Relaxed surfaces of CaVO3 (Pnma)

Miller indices refer to the conventional cell with roughly a = 5.4 Å, b = 7.6 Å, c = 5.3 Å. A slab's termination, or an adsorbate's site, needn't be the most stable one. Unless it was free, the lattice is the bulk crystal's, which may come from another functional.

A (010) slab with OH added as an adsorbate (4 Ca, 1 H, 13 O and 4 V atoms, net moment 1 μB), relaxed in r2SCAN+U with the first 8 atoms held:
22
Lattice="5.2959 0 0 0 5.3021 0 0 0 22.6887" pbc="T T F"
O 4.945 0.055 6.26
Ca 2.736 0.061 6.712
O 1.346 1.527 7.745
V 0.026 5.295 7.906
O 1.484 4.151 8.02
O 4.015 3.786 8.235
V 2.607 2.642 8.4
O 3.817 1.127 8.518
Ca 5.212 2.621 10.045
O 2.253 2.551 10.146
O 0.316 5.254 10.121
Ca 2.683 0.049 10.258
O 3.871 4.046 11.694
O 4.158 1.429 11.757
V 0.075 5.16 11.892
V 2.684 2.571 12.239
O 1.067 3.693 12.172
O 1.421 1.028 12.254
Ca 5.279 2.318 13.697
O 2.959 2.644 13.882
O 4.925 5.262 13.899
H 3.972 5.125 13.97

A (010) slab with OH added as an adsorbate (4 Ca, 1 H, 13 O and 4 V atoms, net moment 1 μB), relaxed in r2SCAN+U with the first 8 atoms held:
22
Lattice="5.2959 0 0 0 5.3021 0 0 0 22.6887" pbc="T T F"
O 4.945 0.055 6.26
Ca 2.736 0.061 6.712
O 1.346 1.527 7.745
V 0.026 5.295 7.906
O 1.484 4.151 8.02
O 4.015 3.786 8.235
V 2.607 2.642 8.4
O 3.817 1.127 8.518
Ca 5.215 2.618 10.032
O 2.254 2.548 10.139
O 0.311 5.273 10.151
Ca 2.693 0.035 10.271
O 3.864 3.965 11.708
O 4.154 1.448 11.784
V 0.085 5.175 11.913
O 1.189 3.695 12.227
O 1.535 1.119 12.272
V 2.698 2.567 12.252
Ca 0.023 2.359 13.691
O 3.011 2.638 13.888
O 4.969 5.262 13.903
H 4.011 5.154 13.982

A (010) slab with O added as an adsorbate (4 Ca, 13 O and 4 V atoms, net moment 2 μB), relaxed in r2SCAN+U with the first 8 atoms held:
21
Lattice="5.2959 0 0 0 5.3021 0 0 0 22.6887" pbc="T T F"
O 4.945 0.055 6.26
Ca 2.736 0.061 6.712
O 1.346 1.527 7.745
V 0.026 5.295 7.906
O 1.484 4.151 8.02
O 4.015 3.786 8.235
V 2.607 2.642 8.4
O 3.817 1.127 8.518
Ca 5.241 2.529 9.983
O 2.282 2.593 10.143
O 0.294 0.03 10.187
Ca 2.594 5.268 10.163
O 3.78 4.077 11.715
O 4.16 1.539 11.811
V 5.236 4.978 12.045
O 1.569 1.096 12.218
V 2.671 2.399 12.245
O 1.035 3.611 12.152
O 5.09 0.005 13.714
Ca 5.275 2.263 13.765
O 2.941 2.635 13.876

A (010) slab (4 Ca, 12 O and 4 V atoms), relaxed in r2SCAN+U with the first 8 atoms held:
20
Lattice="5.2959 0 0 0 5.3021 0 0 0 22.6887" pbc="T T F"
O 4.945 0.055 6.26
Ca 2.736 0.061 6.712
O 1.346 1.527 7.745
V 0.026 5.295 7.906
O 1.484 4.151 8.02
O 4.015 3.786 8.235
V 2.607 2.642 8.4
O 3.817 1.127 8.518
O 0.37 0.037 10.043
Ca 5.231 2.572 9.955
O 2.271 2.574 10.168
Ca 2.687 0.005 10.268
O 4.099 1.441 11.746
V 0.031 5.248 11.805
O 3.931 4.078 11.919
O 1.16 3.761 12.198
V 2.612 2.593 12.312
O 1.295 1.076 12.456
Ca 5.202 2.529 13.496
O 2.988 2.572 13.956

A (010) slab with O2H added as an adsorbate (4 Ca, 1 H, 14 O and 4 V atoms, net moment 1 μB), relaxed in r2SCAN+U with the first 8 atoms held:
23
Lattice="5.2959 0 0 0 5.3021 0 0 0 22.6887" pbc="T T F"
O 4.945 0.055 6.26
Ca 2.736 0.061 6.712
O 1.346 1.527 7.745
V 0.026 5.295 7.906
O 1.484 4.151 8.02
O 4.015 3.786 8.235
V 2.607 2.642 8.4
O 3.817 1.127 8.518
O 2.261 2.543 10.144
Ca 5.206 2.63 10.076
O 0.311 5.278 10.1
Ca 2.655 0.046 10.247
O 3.867 4.036 11.649
O 4.148 1.387 11.834
V 0.03 5.205 11.86
O 1.42 1.051 12.226
V 2.651 2.589 12.244
O 1.043 3.717 12.172
Ca 5.254 2.402 13.779
O 2.927 2.696 13.875
O 4.967 5.289 13.907
H 1.517 4.804 14.189
O 0.709 4.642 14.711

A (010) slab with O2H added as an adsorbate (4 Ca, 1 H, 14 O and 4 V atoms, net moment 1 μB), relaxed in r2SCAN+U with the first 8 atoms held:
23
Lattice="5.2959 0 0 0 5.3021 0 0 0 22.6887" pbc="T T F"
O 4.945 0.055 6.26
Ca 2.736 0.061 6.712
O 1.346 1.527 7.745
V 0.026 5.295 7.906
O 1.484 4.151 8.02
O 4.015 3.786 8.235
V 2.607 2.642 8.4
O 3.817 1.127 8.518
Ca 5.216 2.496 10.046
O 2.28 2.725 10.145
O 0.327 5.3 10.101
Ca 2.696 5.169 10.255
O 4.139 3.826 11.721
O 3.903 1.197 11.753
V 0.057 5.264 11.866
O 1.131 1.477 12.083
V 2.655 2.607 12.241
O 1.348 4.138 12.293
Ca 5.244 2.622 13.643
O 4.82 0.198 13.861
O 2.928 2.621 13.876
O 0.227 4.724 14.906
H 4.866 4.821 15.607

A (010) slab with O2H added as an adsorbate (4 Ca, 1 H, 14 O and 4 V atoms, net moment 1 μB), relaxed in r2SCAN+U with the first 8 atoms held:
23
Lattice="5.2959 0 0 0 5.3021 0 0 0 22.6887" pbc="T T F"
O 4.945 0.055 6.26
Ca 2.736 0.061 6.712
O 1.346 1.527 7.745
V 0.026 5.295 7.906
O 1.484 4.151 8.02
O 4.015 3.786 8.235
V 2.607 2.642 8.4
O 3.817 1.127 8.518
Ca 5.219 2.529 10.046
O 0.347 0.071 10.101
O 2.278 2.693 10.148
Ca 2.698 5.142 10.238
O 4.181 3.809 11.715
O 3.858 1.144 11.768
V 0.055 0.067 11.862
O 1.056 1.562 12.183
V 2.665 2.66 12.244
O 1.433 4.22 12.225
Ca 5.257 2.907 13.761
O 5 0.016 13.916
O 2.944 2.65 13.876
H 1.606 5.071 14.145
O 0.848 4.937 14.747

A (010) slab with O2H added as an adsorbate (4 Ca, 1 H, 14 O and 4 V atoms, net moment 1 μB), relaxed in r2SCAN+U with the first 8 atoms held:
23
Lattice="5.2959 0 0 0 5.3021 0 0 0 22.6887" pbc="T T F"
O 4.945 0.055 6.26
Ca 2.736 0.061 6.712
O 1.346 1.527 7.745
V 0.026 5.295 7.906
O 1.484 4.151 8.02
O 4.015 3.786 8.235
V 2.607 2.642 8.4
O 3.817 1.127 8.518
Ca 5.219 2.528 10.046
O 0.343 0.067 10.102
O 2.276 2.694 10.148
Ca 2.693 5.142 10.237
O 4.177 3.806 11.714
O 3.85 1.142 11.769
V 0.046 0.067 11.864
O 1.047 1.566 12.176
V 2.661 2.659 12.242
O 1.435 4.227 12.233
Ca 5.253 2.889 13.763
O 2.939 2.647 13.873
O 4.999 5.299 13.907
H 1.603 5.01 14.068
O 0.871 4.941 14.716

A (010) slab with O2H added as an adsorbate (4 Ca, 1 H, 14 O and 4 V atoms, net moment 1 μB), relaxed in r2SCAN+U with the first 8 atoms held:
23
Lattice="5.2959 0 0 0 5.3021 0 0 0 22.6887" pbc="T T F"
O 4.945 0.055 6.26
Ca 2.736 0.061 6.712
O 1.346 1.527 7.745
V 0.026 5.295 7.906
O 1.484 4.151 8.02
O 4.015 3.786 8.235
V 2.607 2.642 8.4
O 3.817 1.127 8.518
Ca 5.212 2.51 10.046
O 0.345 0.082 10.14
O 2.266 2.713 10.139
Ca 2.682 5.131 10.25
O 3.794 1.198 11.793
O 4.16 3.766 11.753
V 0 0.008 11.877
O 1.124 1.6 12.204
V 2.616 2.613 12.26
O 1.528 4.161 12.26
Ca 5.244 2.844 13.768
O 2.937 2.623 13.886
O 5.051 5.301 13.904
H 1.629 4.902 14.002
O 0.926 4.909 14.692

A (010) slab (4 Ca, 12 O and 4 V atoms), relaxed in r2SCAN+U with the first 8 atoms held:
20
Lattice="5.2959 0 0 0 5.3021 0 0 0 22.6887" pbc="T T F"
O 4.945 0.055 6.26
Ca 2.736 0.061 6.712
O 1.346 1.527 7.745
V 0.026 5.295 7.906
O 1.484 4.151 8.02
O 4.015 3.786 8.235
V 2.607 2.642 8.4
O 3.817 1.127 8.518
Ca 5.237 2.534 9.944
O 0.359 0.04 10.021
O 2.286 2.686 10.165
Ca 2.702 5.187 10.242
O 4.126 3.776 11.666
V 0.038 5.29 11.787
O 3.93 1.135 11.96
O 1.168 1.494 12.171
V 2.62 2.644 12.284
O 1.3 4.176 12.439
Ca 5.208 2.706 13.474
O 2.999 2.713 13.928
